Relaxed structures: GaAs/Al0.3125Ga0.6875As0.625P0.375 on GaAs(001)

Each layer is strained to the substrate's lattice, and an alloy is one quasirandom cell.

A superlattice of the two layers (Al9As39Ga39P9), relaxed in r2SCAN:
96
Lattice="7.9917 0 0 0 7.9917 0 0 0 33.4666" pbc="T T T"
Ga 0.002 0.039 0.669
Ga 3.994 0.005 0.696
Ga 0.001 3.96 0.703
Ga 3.994 3.992 0.733
As 1.991 0.008 2.102
As 6.001 0.007 2.1
As 1.99 3.99 2.127
As 6.001 3.991 2.125
Ga 1.997 1.994 3.533
Ga 5.995 1.994 3.531
Ga 1.989 5.999 3.519
Ga 6.002 5.999 3.519
As 0 1.995 4.944
As 3.996 1.995 4.941
As 0 5.998 4.941
As 3.996 5.998 4.925
Ga 3.996 4 6.344
Ga 3.996 7.989 6.349
Ga 0 0 6.356
Ga 0 3.997 6.35
As 1.999 -0.001 7.764
As 5.993 -0.001 7.764
As 1.999 3.997 7.763
As 5.993 3.997 7.763
Ga 1.998 1.997 9.177
Ga 5.993 1.997 9.176
Ga 1.998 5.995 9.178
Ga 5.994 5.995 9.178
As 0 1.995 10.593
As 3.996 1.994 10.59
As 0 5.997 10.591
As 3.996 5.997 10.59
Ga 3.996 0 12.011
Ga 0 3.997 11.999
Ga 3.996 3.996 11.995
Ga 0 7.99 12.014
As 2.001 3.997 13.404
As 5.991 3.997 13.404
As 2 7.988 13.429
As 5.992 7.989 13.43
Ga 1.998 2.01 14.823
Ga 5.994 2.01 14.825
Ga 2.005 5.98 14.834
Ga 5.987 5.979 14.834
As 0.002 2.012 16.235
As 3.995 2.016 16.237
As 0 5.975 16.235
As 3.996 5.975 16.258
Ga 3.995 0.008 17.629
Al -0.001 7.987 17.611
Ga 0.002 3.996 17.677
Ga 3.994 3.985 17.699
As 1.988 0.007 19.025
As 6.003 0.007 19.026
P 1.989 3.987 19.021
P 6.004 3.985 19.019
Al 1.958 2.045 20.402
Al 6.034 2.045 20.399
Ga 1.996 5.943 20.372
Al 5.994 5.943 20.363
P 0 2.013 21.756
As 3.996 2.011 21.769
As 3.999 5.982 21.778
As 7.987 5.98 21.777
Ga 0.001 0.056 23.13
Ga 0.001 3.942 23.147
Al 3.994 0.005 23.175
Ga 3.995 3.993 23.194
As 1.984 0.017 24.572
As 6.007 0.015 24.571
As 1.983 3.98 24.574
As 6.009 3.98 24.574
Ga 1.994 2.005 26.01
Ga 5.998 2.005 26.01
Ga 1.943 5.988 25.962
Ga 6.049 5.987 25.962
P 0.002 2.011 27.328
P 3.995 2.011 27.324
P 0 5.979 27.327
As 3.996 5.983 27.321
Al 0 0 28.607
Ga 3.995 0.052 28.656
Ga 3.994 3.946 28.713
Ga 0.002 3.993 28.672
As 1.979 0.016 30.035
As 6.013 0.017 30.036
P 1.983 3.978 30.025
P 6.009 3.977 30.023
Al 1.942 2.046 31.42
Al 6.05 2.047 31.418
Ga 1.998 5.942 31.366
Al 5.994 5.943 31.355
P 0 2.018 32.792
As 3.996 2.017 32.765
As 3.999 5.974 32.771
As 7.988 5.977 32.771
